Relaxed point defects in BeO2Li2 (P21/c)

Each is one defect in a periodic cell, named by the atoms that it adds and removes. Nearby atoms may have rearranged, and its site needn't be the most stable one. Unless it was free, the lattice is the bulk crystal's, which may come from another functional.

One O vacancy (Be24Li48O47), relaxed in r2SCAN:
119
Lattice="5.411 -6.3869 -5.1436 5.411 6.3869 -5.1436 20.4847 0 -6.1261" pbc="T T T"
O 27.21 1.03 -14.057
Li 25.24 0.779 -13.944
Li 26.941 -0.78 -13.419
O 24.97 -1.033 -13.302
Be 26.66 2.375 -13.226
Li 21.923 -0.781 -13.094
Li 23.782 -2.391 -12.583
Li 23.185 0.8 -12.043
Be 25.328 -0.815 -11.725
Li 18.212 0.879 -11.748
Li 25.043 -3.973 -11.532
Li 25.043 2.414 -11.533
Be 20.315 -0.812 -11.402
O 22.004 2.161 -11.317
O 21.978 -0.582 -11.175
Li 20.047 2.424 -11.186
Be 15.221 -0.824 -11.057
O 24.803 -5.803 -11.041
O 24.806 0.581 -11.038
O 24.775 -2.16 -10.893
O 24.777 4.227 -10.895
Li 21.732 -2.412 -10.681
O 19.801 0.589 -10.713
Li 21.735 3.978 -10.684
O 19.776 -2.156 -10.565
O 19.759 4.227 -10.565
Be 21.456 0.813 -10.487
O 14.759 0.575 -10.388
Li 16.665 -2.431 -10.337
O 14.704 -2.173 -10.23
Li 23.594 -0.801 -10.175
Be 16.416 0.792 -10.164
Li 23.59 5.587 -10.174
Li 18.608 -0.791 -9.851
Be 11.391 0.817 -9.832
Li 22.987 -4.002 -9.636
Li 22.991 2.391 -9.63
Li 13.519 -0.81 -9.492
Li 17.959 -3.994 -9.305
Li 17.958 2.375 -9.304
Be 20.117 -2.38 -8.988
Li 12.933 2.399 -8.972
Be 20.111 4.008 -8.989
O 21.808 1.032 -8.908
O 21.775 -2.613 -8.76
Li 19.839 0.782 -8.793
O 21.774 3.777 -8.763
Be 15.084 4.01 -8.659
O 16.774 -5.357 -8.584
Be 15.075 -2.385 -8.647
O 16.76 1.042 -8.58
Li 14.805 0.779 -8.461
O 16.733 -2.623 -8.429
O 16.748 3.777 -8.437
O 19.587 -3.777 -8.309
Be 10.06 -2.378 -8.334
Li 21.535 -0.781 -8.272
O 11.75 1.032 -8.255
O 19.589 2.61 -8.308
O 19.565 -1.032 -8.159
O 11.723 -2.611 -8.109
Li 9.78 0.777 -8.139
Be 21.252 2.381 -8.081
O 11.718 3.775 -8.119
O 14.553 -3.788 -7.963
Li 16.51 -0.777 -7.982
O 14.558 2.614 -7.977
O 14.526 -1.038 -7.828
Be 16.22 2.385 -7.752
O 14.547 5.358 -7.834
Be 16.223 -4.017 -7.748
O 9.536 2.609 -7.651
O 9.539 -3.778 -7.65
Li 11.479 -0.78 -7.615
O 9.511 -1.034 -7.503
Be 11.195 -4.012 -7.429
Li 18.368 -2.387 -7.441
Be 11.199 2.38 -7.425
Li 13.343 -2.396 -7.098
Li 13.334 4.017 -7.096
Li 17.762 0.8 -6.901
Li 8.325 -2.393 -6.78
Li 8.318 3.977 -6.786
Be 19.916 -0.813 -6.58
Li 12.745 0.805 -6.569
Be 14.896 -0.815 -6.257
Li 7.712 -5.582 -6.239
Li 7.716 0.796 -6.241
O 16.582 2.163 -6.175
Li 14.611 2.421 -6.06
O 16.556 -0.582 -6.037
O 11.555 -4.238 -5.851
Be 9.866 -0.818 -5.924
O 11.55 2.159 -5.847
Li 9.593 -3.977 -5.727
O 11.53 -0.586 -5.699
Li 9.58 2.404 -5.737
O 14.37 0.584 -5.574
O 6.531 -4.226 -5.52
O 6.531 2.158 -5.523
O 6.504 -0.584 -5.376
Be 16.031 0.815 -5.35
O 6.504 5.805 -5.371
Li 11.288 -2.417 -5.207
O 9.343 0.58 -5.244
O 9.317 -2.163 -5.095
Be 11.007 0.812 -5.019
Li 6.261 -2.414 -4.888
Li 6.26 3.97 -4.888
Li 13.158 -0.804 -4.704
Be 5.981 0.813 -4.691
Li 8.125 -0.806 -4.37
Li 7.526 2.393 -3.84
Li 9.399 0.774 -3.331
Be 4.651 -2.382 -3.191
O 6.34 1.032 -3.116
Li 4.371 0.776 -2.987
Li 6.055 -0.776 -2.46
O 4.095 -1.037 -2.349
